Relaxed structures from a DFT study of the etch step (*O)3Si(NH2) + HCl(g) → (*O)3SiCl + NH3(g) (HCl replacing NH2) on α-cristobalite SiO2(101) with 4.9 single silanols per nm²

They can include metastable forms, forms that only their symmetry keeps from distorting, and reference structures, such as a clean host or a free molecule. Many lattices were held, and may come from another functional. Learned potentials proposed many of the starting structures, and made any amorphous part.

A slab (1 Cl, 18 H, 1 N, 63 O and 32 Si atoms), relaxed in r2SCAN+rVV10 with the first 40 atoms held:
115
Lattice="12.8567 0 0 -2.0524 12.6918 0 0 0 25" pbc="T T F"
H 7.08 2.814 6
H 3.353 5.987 6
H -0.375 9.16 6
H 8.755 12.333 6
H 1.73 0.184 6.474
H 10.859 3.357 6.474
H 7.132 6.53 6.474
H 3.405 9.703 6.474
O 5.86 1.102 7.332
O 2.133 4.275 7.332
O 11.262 7.448 7.332
O 7.535 10.621 7.332
Si 6.589 2.542 7.355
Si 2.862 5.715 7.355
Si -0.866 8.888 7.355
Si 8.264 12.061 7.355
Si 2.254 0.295 7.843
O 9.267 0.518 7.774
Si 11.383 3.467 7.843
O 5.539 3.691 7.774
Si 7.656 6.64 7.843
O 1.812 6.864 7.774
Si 3.929 9.813 7.843
O 10.941 10.037 7.774
O 0 2.816 7.898
O 9.129 5.989 7.898
O 5.402 9.162 7.898
O 1.675 12.335 7.898
Si 5.232 0.017 8.345
O 2.383 1.84 8.29
Si 1.505 3.19 8.345
O 11.512 5.013 8.29
Si 10.634 6.363 8.345
O 7.785 8.186 8.29
Si 6.907 9.536 8.345
O 4.058 11.358 8.29
O 7.806 2.577 8.414
O 4.078 5.75 8.414
O 0.351 8.923 8.414
O 9.481 12.096 8.414
Si 9.111 1.722 8.847
Si 10.774 11.235 8.848
O 10.409 2.679 8.867
Si 5.378 4.893 8.858
O 6.681 5.849 8.864
Si 1.65 8.065 8.857
O 2.954 9.022 8.865
O -0.773 12.185 8.868
O 1.535 3.848 9.814
O 10.666 7.015 9.818
O 6.947 10.183 9.822
O 5.221 0.61 9.852
O 10.497 10.646 10.323
O 8.952 1.144 10.354
O 5.206 4.328 10.364
O 1.464 7.495 10.356
O 0.185 2.127 11.242
O 9.228 5.33 11.212
O 5.502 8.494 11.214
Si 4.596 0.404 11.33
Si 0.904 3.579 11.27
Si 10.006 6.749 11.259
Si 6.299 9.897 11.261
O 1.773 11.686 11.422
O -0.159 4.748 11.616
O 8.973 7.941 11.609
O 5.27 11.101 11.619
O 3.632 1.637 11.693
Si 11.073 10.804 11.827
Si 9.501 1.374 11.862
Si 5.699 4.533 11.899
Si 1.943 7.691 11.894
O -0.331 10.117 11.888
O 10.96 0.756 12.111
O 7.176 3.918 12.125
O 3.427 7.084 12.106
O -1.605 12.362 12.212
O 9.568 2.931 12.255
O 5.82 6.102 12.28
O 2.054 9.246 12.312
O 5.836 0.423 12.395
Si 12.526 1.074 12.37
O 2.078 3.651 12.373
Si 8.72 4.303 12.366
O 11.167 6.763 12.383
Si 4.965 7.466 12.361
O 7.445 9.938 12.398
Si 1.127 10.576 12.429
Si -0.375 5.891 12.748
Si 5.129 12.304 12.669
O 8.462 0.56 12.824
Si 3.374 2.787 12.82
O 0.91 6.868 12.829
Si 8.767 9.065 12.757
O 10.042 10.052 12.83
O 4.667 3.764 12.869
O -0.095 1.715 13.842
O 8.954 4.992 13.823
O 5.169 8.204 13.807
O 0.957 11.087 13.929
H 0.815 1.693 14.182
O 2.961 2.164 14.245
H 9.861 4.946 14.162
O -0.755 5.203 14.174
H 6.056 8.12 14.186
O 8.397 8.365 14.179
H 4.746 10.523 14.224
N 4.953 11.527 14.292
H -0.269 4.417 14.444
H 8.799 7.512 14.378
H 1.562 11.643 14.471
H 3.58 1.569 14.733
H 5.798 11.62 14.855
H 4.129 12.008 14.852
Cl 4.775 0.152 15.677

A slab (1 Cl, 18 H, 1 N, 63 O and 32 Si atoms), relaxed in r2SCAN+rVV10 with the first 40 atoms held:
115
Lattice="12.8567 0 0 -2.0524 12.6918 0 0 0 25" pbc="T T F"
H 7.08 2.814 6
H 3.353 5.987 6
H -0.375 9.16 6
H 8.755 12.333 6
H 1.73 0.184 6.474
H 10.859 3.357 6.474
H 7.132 6.53 6.474
H 3.405 9.703 6.474
O 5.86 1.102 7.332
O 2.133 4.275 7.332
O 11.262 7.448 7.332
O 7.535 10.621 7.332
Si 6.589 2.542 7.355
Si 2.862 5.715 7.355
Si -0.866 8.888 7.355
Si 8.264 12.061 7.355
Si 2.254 0.295 7.843
O 9.267 0.518 7.774
Si 11.383 3.467 7.843
O 5.539 3.691 7.774
Si 7.656 6.64 7.843
O 1.812 6.864 7.774
Si 3.929 9.813 7.843
O 10.941 10.037 7.774
O 0 2.816 7.898
O 9.129 5.989 7.898
O 5.402 9.162 7.898
O 1.675 12.335 7.898
Si 5.232 0.017 8.345
O 2.383 1.84 8.29
Si 1.505 3.19 8.345
O 11.512 5.013 8.29
Si 10.634 6.363 8.345
O 7.785 8.186 8.29
Si 6.907 9.536 8.345
O 4.058 11.358 8.29
O 7.806 2.577 8.414
O 4.078 5.75 8.414
O 0.351 8.923 8.414
O 9.481 12.096 8.414
Si 10.777 11.239 8.846
Si 9.105 1.716 8.862
O 10.409 2.673 8.866
Si 5.38 4.892 8.851
O 6.681 5.851 8.865
Si 1.651 8.064 8.857
O 2.954 9.021 8.866
O -0.772 12.188 8.87
O 5.216 0.672 9.806
O 1.562 3.823 9.828
O 10.714 7.009 9.816
O 6.856 10.214 9.822
O 10.527 10.658 10.331
O 8.933 1.153 10.373
O 5.211 4.313 10.352
O 1.48 7.48 10.357
O 0.205 2.07 11.221
O 9.302 5.274 11.178
Si 4.759 0.384 11.321
Si 0.946 3.509 11.28
Si 10.072 6.693 11.251
O 5.544 8.49 11.262
Si 6.292 9.925 11.307
O 1.974 11.633 11.408
O 9.021 7.862 11.604
O -0.11 4.673 11.654
O 3.709 1.539 11.752
Si -1.724 10.799 11.825
Si 9.474 1.354 11.891
Si 5.744 4.505 11.869
Si 1.987 7.643 11.89
O -0.239 10.184 11.857
O 5.289 11.047 11.897
O 10.947 0.713 12.068
O 7.222 3.89 12.077
O 3.473 7.039 12.091
O 6.078 0.486 12.219
O 9.627 2.915 12.274
Si 8.763 4.274 12.339
O 5.876 6.07 12.258
O 2.092 9.189 12.331
O 7.58 9.926 12.308
O -1.61 12.342 12.283
Si 12.497 1.048 12.352
O 2.114 3.531 12.398
O 11.23 6.713 12.377
Si 5.011 7.427 12.366
Si 1.241 10.565 12.384
Si 8.851 9.014 12.714
Si 3.455 2.728 12.816
Si -0.321 5.835 12.762
O 0.967 6.807 12.833
O 10.155 9.963 12.818
O 8.497 0.612 12.94
O 4.715 3.743 12.851
Si 5.168 12.284 12.999
O -0.161 1.743 13.817
O 8.964 5.003 13.788
O 5.235 8.087 13.849
H 7.053 10.93 13.902
O 1.093 11.131 13.89
H 9.864 4.95 14.142
H 0.721 1.652 14.202
O -0.7 5.156 14.196
H 6.096 7.877 14.236
O 8.452 8.359 14.155
O 3.127 2.137 14.296
H 8.81 7.482 14.341
N 6.146 11.175 14.3
H 1.899 11.445 14.325
H -0.33 4.282 14.37
H 5.65 10.3 14.482
H 3.786 1.544 14.677
Cl 3.839 12.477 14.822
H 6.268 11.664 15.181

A slab (1 Cl, 18 H, 1 N, 63 O and 32 Si atoms), relaxed in r2SCAN+rVV10 with the first 40 atoms held:
115
Lattice="12.8567 0 0 -2.0524 12.6918 0 0 0 25" pbc="T T F"
H 7.08 2.814 6
H 3.353 5.987 6
H -0.375 9.16 6
H 8.755 12.333 6
H 1.73 0.184 6.474
H 10.859 3.357 6.474
H 7.132 6.53 6.474
H 3.405 9.703 6.474
O 5.86 1.102 7.332
O 2.133 4.275 7.332
O 11.262 7.448 7.332
O 7.535 10.621 7.332
Si 6.589 2.542 7.355
Si 2.862 5.715 7.355
Si -0.866 8.888 7.355
Si 8.264 12.061 7.355
Si 2.254 0.295 7.843
O 9.267 0.518 7.774
Si 11.383 3.467 7.843
O 5.539 3.691 7.774
Si 7.656 6.64 7.843
O 1.812 6.864 7.774
Si 3.929 9.813 7.843
O 10.941 10.037 7.774
O 0 2.816 7.898
O 9.129 5.989 7.898
O 5.402 9.162 7.898
O 1.675 12.335 7.898
Si 5.232 0.017 8.345
O 2.383 1.84 8.29
Si 1.505 3.19 8.345
O 11.512 5.013 8.29
Si 10.634 6.363 8.345
O 7.785 8.186 8.29
Si 6.907 9.536 8.345
O 4.058 11.358 8.29
O 7.806 2.577 8.414
O 4.078 5.75 8.414
O 0.351 8.923 8.414
O 9.481 12.096 8.414
Si 9.109 1.722 8.849
O 10.411 2.677 8.866
Si 5.378 4.891 8.853
O 6.68 5.848 8.866
Si 1.65 8.065 8.854
O 2.953 9.021 8.867
Si 10.778 11.237 8.851
O -0.773 12.191 8.867
O 5.269 0.648 9.83
O 1.533 3.828 9.825
O 10.654 7.022 9.816
O 6.897 10.165 9.833
O 5.19 4.294 10.344
O 10.552 10.658 10.339
O 8.938 1.156 10.355
O 1.449 7.495 10.353
O 0.138 2.119 11.247
O 9.198 5.346 11.195
O 1.798 11.646 11.246
Si 4.608 0.383 11.272
Si 0.881 3.56 11.271
Si 9.977 6.77 11.255
O 5.471 8.511 11.308
Si 6.282 9.912 11.302
O 3.578 1.578 11.614
O -0.16 4.743 11.617
O 8.959 7.957 11.625
O 5.277 11.139 11.668
Si 9.444 1.39 11.876
Si 5.68 4.501 11.876
Si 1.939 7.662 11.889
Si 11.077 10.817 11.861
O -0.293 10.208 12
O 10.9 0.756 12.135
O 7.158 3.893 12.11
O 3.405 7.028 12.096
O 5.794 6.065 12.245
O 9.562 2.954 12.254
Si 8.695 4.316 12.345
O 2.071 9.222 12.308
Si 1.227 10.596 12.348
O -1.653 12.377 12.273
O 5.772 0.42 12.404
Si 12.458 1.083 12.38
O 2.05 3.595 12.391
O 11.15 6.754 12.372
Si 4.939 7.428 12.401
O 7.459 9.937 12.396
Si 3.361 2.718 12.749
Si -0.397 5.888 12.743
O 8.38 0.629 12.835
O 4.644 3.697 12.83
O 0.884 6.872 12.83
Si 8.763 9.075 12.81
O 10.092 9.997 12.833
Si 5.077 12.313 12.752
O 8.901 5.031 13.8
O 1.35 11.305 13.814
O -0.169 1.748 13.853
O 5.067 8.023 13.901
H 9.806 5.008 14.147
H 0.75 1.75 14.163
O 3.001 1.999 14.168
O -0.766 5.187 14.167
H 8.615 7.31 14.153
H 5.952 8.231 14.226
O 8.455 8.264 14.189
H 3.377 1.125 14.323
H -0.367 4.331 14.36
H 2.08 11.005 14.367
Cl 4.817 11.51 14.614
N 8.43 11.142 15.012
H 7.585 11.691 15.134
H 9.21 11.79 15.072
H 8.5 10.523 15.814

A slab (1 Cl, 18 H, 1 N, 63 O and 32 Si atoms), relaxed in r2SCAN+rVV10 with the first 40 atoms held:
115
Lattice="12.8567 0 0 -2.0524 12.6918 0 0 0 25" pbc="T T F"
H 7.08 2.814 6
H 3.353 5.987 6
H -0.375 9.16 6
H 8.755 12.333 6
H 1.73 0.184 6.474
H 10.859 3.357 6.474
H 7.132 6.53 6.474
H 3.405 9.703 6.474
O 5.86 1.102 7.332
O 2.133 4.275 7.332
O 11.262 7.448 7.332
O 7.535 10.621 7.332
Si 6.589 2.542 7.355
Si 2.862 5.715 7.355
Si -0.866 8.888 7.355
Si 8.264 12.061 7.355
Si 2.254 0.295 7.843
O 9.267 0.518 7.774
Si 11.383 3.467 7.843
O 5.539 3.691 7.774
Si 7.656 6.64 7.843
O 1.812 6.864 7.774
Si 3.929 9.813 7.843
O 10.941 10.037 7.774
O 0 2.816 7.898
O 9.129 5.989 7.898
O 5.402 9.162 7.898
O 1.675 12.335 7.898
Si 5.232 0.017 8.345
O 2.383 1.84 8.29
Si 1.505 3.19 8.345
O 11.512 5.013 8.29
Si 10.634 6.363 8.345
O 7.785 8.186 8.29
Si 6.907 9.536 8.345
O 4.058 11.358 8.29
O 7.806 2.577 8.414
O 4.078 5.75 8.414
O 0.351 8.923 8.414
O 9.481 12.096 8.414
Si 5.382 4.894 8.848
Si 1.651 8.063 8.849
Si 9.101 1.718 8.853
O 10.409 2.669 8.867
O 6.681 5.853 8.864
O 2.951 9.023 8.866
Si 10.782 11.238 8.854
O -0.774 12.196 8.868
O 5.212 0.683 9.813
O 1.534 3.799 9.841
O 10.668 7.009 9.821
O 6.915 10.197 9.819
O 8.868 1.147 10.347
O 5.217 4.31 10.341
O 1.466 7.457 10.336
O 10.614 10.651 10.353
O 9.261 5.309 11.235
O 5.469 8.527 11.217
Si 4.586 0.473 11.281
O 0.048 2.189 11.298
Si 0.88 3.58 11.297
Si 10.01 6.746 11.265
Si 6.256 9.94 11.266
O 1.764 11.733 11.294
O -0.121 4.814 11.604
O 8.97 7.936 11.6
O 5.224 11.124 11.644
O 3.564 1.66 11.662
Si 9.385 1.325 11.872
Si 5.712 4.551 11.865
Si 1.965 7.68 11.86
Si 11.075 10.857 11.893
O 10.852 0.675 12.026
O 7.175 3.923 12.123
O 3.434 7.066 12.111
O 5.851 6.123 12.206
O 2.092 9.26 12.175
O -0.299 10.27 12.166
O 5.802 0.52 12.339
O 9.538 2.884 12.273
O -1.678 12.423 12.275
Si 12.373 1.097 12.369
O 2.023 3.594 12.44
Si 8.726 4.277 12.374
O 11.173 6.793 12.391
Si 4.977 7.47 12.35
O 7.434 9.945 12.375
Si 1.259 10.622 12.355
Si -0.359 5.935 12.749
Si 8.743 9.069 12.739
Si 3.393 2.803 12.814
O 4.641 3.827 12.819
O 0.911 6.935 12.836
O 10.027 10.054 12.829
Si 5 12.278 12.762
O 8.36 0.545 12.857
O 12.548 1.756 13.847
O 8.956 4.968 13.834
O 5.185 8.139 13.821
O 1.543 11.194 13.872
H 2.5 11.311 14.1
H 9.863 4.928 14.171
O -0.714 5.224 14.171
H 6.093 8.124 14.159
O 8.385 8.356 14.159
N 4.522 11.498 14.216
O 3.356 2.201 14.306
H 8.754 7.479 14.32
H -0.24 4.415 14.396
H 4.873 10.554 14.357
H 0.049 1.162 14.522
H 2.673 1.583 14.598
H 0.505 11.85 14.804
H 4.605 12.02 15.081
Cl -0.391 12.45 15.631

A slab (1 Cl, 18 H, 1 N, 63 O and 32 Si atoms), relaxed in r2SCAN+rVV10 with the first 40 atoms held:
115
Lattice="12.8567 0 0 -2.0524 12.6918 0 0 0 25" pbc="T T F"
H 7.08 2.814 6
H 3.353 5.987 6
H -0.375 9.16 6
H 8.755 12.333 6
H 1.73 0.184 6.474
H 10.859 3.357 6.474
H 7.132 6.53 6.474
H 3.405 9.703 6.474
O 5.86 1.102 7.332
O 2.133 4.275 7.332
O 11.262 7.448 7.332
O 7.535 10.621 7.332
Si 6.589 2.542 7.355
Si 2.862 5.715 7.355
Si -0.866 8.888 7.355
Si 8.264 12.061 7.355
Si 2.254 0.295 7.843
O 9.267 0.518 7.774
Si 11.383 3.467 7.843
O 5.539 3.691 7.774
Si 7.656 6.64 7.843
O 1.812 6.864 7.774
Si 3.929 9.813 7.843
O 10.941 10.037 7.774
O 0 2.816 7.898
O 9.129 5.989 7.898
O 5.402 9.162 7.898
O 1.675 12.335 7.898
Si 5.232 0.017 8.345
O 2.383 1.84 8.29
Si 1.505 3.19 8.345
O 11.512 5.013 8.29
Si 10.634 6.363 8.345
O 7.785 8.186 8.29
Si 6.907 9.536 8.345
O 4.058 11.358 8.29
O 7.806 2.577 8.414
O 4.078 5.75 8.414
O 0.351 8.923 8.414
O 9.481 12.096 8.414
Si 5.381 4.894 8.848
Si 9.102 1.719 8.853
O 10.409 2.671 8.867
O 6.681 5.852 8.865
Si 1.651 8.064 8.852
O 2.952 9.022 8.866
Si 10.781 11.238 8.855
O -0.773 12.195 8.867
O 5.223 0.669 9.818
O 1.537 3.812 9.833
O 10.666 7.008 9.823
O 6.913 10.195 9.819
O 8.875 1.151 10.349
O 5.21 4.313 10.344
O 1.466 7.47 10.345
O 10.602 10.661 10.356
O 9.23 5.331 11.235
O 5.445 8.545 11.226
Si 4.591 0.461 11.284
O 0.056 2.192 11.282
Si 0.872 3.591 11.282
Si 9.998 6.758 11.264
Si 6.244 9.953 11.264
O 1.76 11.73 11.312
O 3.575 1.669 11.626
O -0.139 4.815 11.585
O 8.969 7.958 11.593
O 5.223 11.148 11.632
Si 9.385 1.345 11.875
Si 5.696 4.565 11.868
Si 1.945 7.692 11.878
Si 11.062 10.871 11.897
O 10.855 0.707 12.046
O 7.156 3.936 12.142
O 3.416 7.081 12.138
O 5.831 6.137 12.205
O 2.064 9.266 12.213
O -0.317 10.271 12.158
O 9.527 2.908 12.266
O -1.683 12.437 12.277
O 5.795 0.522 12.355
Si 12.381 1.117 12.375
O 2.026 3.624 12.418
Si 8.708 4.295 12.376
O 11.155 6.787 12.397
Si 4.96 7.486 12.359
O 7.418 9.952 12.378
Si 1.234 10.636 12.387
Si -0.376 5.923 12.743
Si 8.733 9.084 12.737
Si 3.38 2.801 12.767
O 4.62 3.839 12.826
O 0.89 6.927 12.84
O 10.008 10.075 12.833
Si 5.007 12.288 12.767
O 8.355 0.571 12.856
O 12.563 1.8 13.841
O 8.943 4.984 13.837
O 5.187 8.144 13.833
O 1.463 11.224 13.897
H 6.104 8.15 14.145
H 2.4 11.366 14.145
O 3.241 2.018 14.177
H 9.855 4.955 14.163
O -0.716 5.174 14.152
O 8.371 8.359 14.152
N 4.576 11.496 14.222
H -0.365 4.282 14.269
H 8.743 7.482 14.307
H 4.88 10.532 14.323
H 0.177 1.25 14.49
H 0.233 11.946 14.884
H 3.135 2.517 14.989
H 4.705 11.986 15.098
Cl -0.747 12.308 15.692

A slab (1 Cl, 18 H, 1 N, 63 O and 32 Si atoms), relaxed in r2SCAN+rVV10 with the first 40 atoms held:
115
Lattice="12.8567 0 0 -2.0524 12.6918 0 0 0 25" pbc="T T F"
H 7.08 2.814 6
H 3.353 5.987 6
H -0.375 9.16 6
H 8.755 12.333 6
H 1.73 0.184 6.474
H 10.859 3.357 6.474
H 7.132 6.53 6.474
H 3.405 9.703 6.474
O 5.86 1.102 7.332
O 2.133 4.275 7.332
O 11.262 7.448 7.332
O 7.535 10.621 7.332
Si 6.589 2.542 7.355
Si 2.862 5.715 7.355
Si -0.866 8.888 7.355
Si 8.264 12.061 7.355
Si 2.254 0.295 7.843
O 9.267 0.518 7.774
Si 11.383 3.467 7.843
O 5.539 3.691 7.774
Si 7.656 6.64 7.843
O 1.812 6.864 7.774
Si 3.929 9.813 7.843
O 10.941 10.037 7.774
O 0 2.816 7.898
O 9.129 5.989 7.898
O 5.402 9.162 7.898
O 1.675 12.335 7.898
Si 5.232 0.017 8.345
O 2.383 1.84 8.29
Si 1.505 3.19 8.345
O 11.512 5.013 8.29
Si 10.634 6.363 8.345
O 7.785 8.186 8.29
Si 6.907 9.536 8.345
O 4.058 11.358 8.29
O 7.806 2.577 8.414
O 4.078 5.75 8.414
O 0.351 8.923 8.414
O 9.481 12.096 8.414
Si 1.651 8.061 8.848
Si 9.106 1.72 8.855
O 10.408 2.676 8.866
Si 5.378 4.892 8.853
O 6.68 5.849 8.865
O 2.95 9.023 8.866
Si 10.785 11.238 8.858
O -0.774 12.198 8.864
O 5.209 0.674 9.82
O 1.514 3.857 9.808
O 10.654 7.014 9.82
O 6.912 10.189 9.821
O 1.461 7.427 10.322
O 8.917 1.151 10.357
O 5.194 4.314 10.351
O 10.641 10.668 10.368
O 0.055 2.21 11.234
Si 0.826 3.636 11.243
O 9.169 5.385 11.24
O 5.425 8.564 11.244
Si 4.559 0.49 11.284
Si 9.965 6.796 11.257
Si 6.231 9.969 11.264
O 1.707 11.771 11.314
O 3.555 1.705 11.636
O -0.204 4.84 11.559
O 8.96 8.021 11.569
O 5.221 11.184 11.602
Si 9.384 1.386 11.894
Si 5.662 4.564 11.883
Si 1.924 7.684 11.851
Si 11.071 10.91 11.916
O 3.393 7.089 12.146
O 2.04 9.269 12.111
O 10.856 0.787 12.159
O 9.502 2.958 12.247
O 7.125 3.946 12.161
O 5.795 6.138 12.211
O -0.319 10.324 12.264
O -1.683 12.483 12.261
O 5.759 0.534 12.366
Si 12.404 1.175 12.382
O 1.991 3.701 12.359
Si 8.672 4.335 12.38
O 11.117 6.821 12.395
Si 4.937 7.496 12.37
O 7.396 9.986 12.388
Si 1.253 10.645 12.392
Si -0.418 5.946 12.728
Si 8.723 9.127 12.733
Si 4.993 12.313 12.745
O 8.33 0.608 12.848
Si 3.306 2.851 12.763
O 4.596 3.823 12.849
O 0.858 6.94 12.817
O 9.99 10.129 12.835
O -0.208 1.869 13.837
O 8.916 5.016 13.842
O 5.167 8.148 13.844
O 1.698 11.146 13.885
H 2.69 11.161 13.994
O -0.764 5.206 14.137
O 8.374 8.384 14.14
H 0.706 1.852 14.162
O 2.869 2.227 14.191
H 9.829 4.979 14.167
H 6.08 8.128 14.168
N 4.556 11.479 14.181
H -0.375 4.337 14.295
H 8.763 7.516 14.299
H 4.981 10.569 14.332
H 3.448 1.712 14.772
H 4.536 11.994 15.054
H 1.52 12.049 15.282
Cl 3.858 0.13 16.319

A slab (1 Cl, 15 H, 63 O and 32 Si atoms), relaxed in r2SCAN+rVV10 with the first 40 atoms held:
111
Lattice="12.8567 0 0 -2.0524 12.6918 0 0 0 25" pbc="T T F"
H 7.08 2.814 6
H 3.353 5.987 6
H -0.375 9.16 6
H 8.755 12.333 6
H 1.73 0.184 6.474
H 10.859 3.357 6.474
H 7.132 6.53 6.474
H 3.405 9.703 6.474
O 5.86 1.102 7.332
O 2.133 4.275 7.332
O 11.262 7.448 7.332
O 7.535 10.621 7.332
Si 6.589 2.542 7.355
Si 2.862 5.715 7.355
Si -0.866 8.888 7.355
Si 8.264 12.061 7.355
Si 2.254 0.295 7.843
O 9.267 0.518 7.774
Si 11.383 3.467 7.843
O 5.539 3.691 7.774
Si 7.656 6.64 7.843
O 1.812 6.864 7.774
Si 3.929 9.813 7.843
O 10.941 10.037 7.774
O 0 2.816 7.898
O 9.129 5.989 7.898
O 5.402 9.162 7.898
O 1.675 12.335 7.898
Si 5.232 0.017 8.345
O 2.383 1.84 8.29
Si 1.505 3.19 8.345
O 11.512 5.013 8.29
Si 10.634 6.363 8.345
O 7.785 8.186 8.29
Si 6.907 9.536 8.345
O 4.058 11.358 8.29
O 7.806 2.577 8.414
O 4.078 5.75 8.414
O 0.351 8.923 8.414
O 9.481 12.096 8.414
Si 9.109 1.722 8.849
O 10.41 2.677 8.865
Si 5.378 4.891 8.853
O 6.679 5.849 8.866
Si 1.65 8.065 8.854
O 2.955 9.02 8.867
Si 10.778 11.237 8.852
O -0.772 12.19 8.867
O 5.262 0.641 9.834
O 1.534 3.836 9.821
O 10.67 7.017 9.816
O 6.899 10.161 9.837
O 5.188 4.296 10.344
O 10.554 10.668 10.347
O 8.936 1.156 10.352
O 1.442 7.498 10.353
O 0.121 2.136 11.23
O 9.189 5.353 11.195
Si 9.986 6.763 11.248
Si 4.594 0.386 11.276
Si 0.874 3.571 11.264
O 5.472 8.523 11.324
Si 6.272 9.928 11.304
O 1.769 11.656 11.254
O 3.571 1.589 11.609
O -0.165 4.758 11.606
O 8.971 7.969 11.584
O 5.274 11.156 11.66
Si 9.435 1.398 11.875
Si 5.672 4.507 11.877
Si 1.928 7.671 11.889
Si 11.063 10.85 11.874
O -0.319 10.22 12.04
O 10.892 0.765 12.135
O 7.152 3.903 12.115
O 3.396 7.042 12.092
O 9.557 2.963 12.246
O 5.783 6.072 12.243
Si 8.689 4.322 12.349
O 2.05 9.231 12.305
O -1.656 12.41 12.274
O 5.755 0.417 12.411
Si 12.447 1.112 12.378
O 2.042 3.604 12.384
O 11.142 6.76 12.379
Si 4.929 7.435 12.408
O 7.455 9.959 12.403
Si 1.209 10.607 12.363
Si 3.351 2.726 12.747
Si -0.401 5.89 12.744
O 8.364 0.646 12.828
O 4.634 3.706 12.829
O 0.876 6.879 12.832
Si 8.76 9.07 12.758
O 10.037 10.062 12.843
Si 5.068 12.321 12.759
O -0.176 1.808 13.833
O 8.905 5.036 13.8
O 1.352 11.314 13.827
O 5.044 8.02 13.91
H 0.733 1.772 14.169
O 2.988 2.01 14.165
H 9.805 4.987 14.156
O -0.77 5.178 14.162
H 8.682 7.396 14.241
O 8.438 8.328 14.165
H 3.367 1.138 14.329
H -0.387 4.311 14.341
H 5.923 8.222 14.253
H 2.083 11.013 14.377
Cl 4.837 11.498 14.608
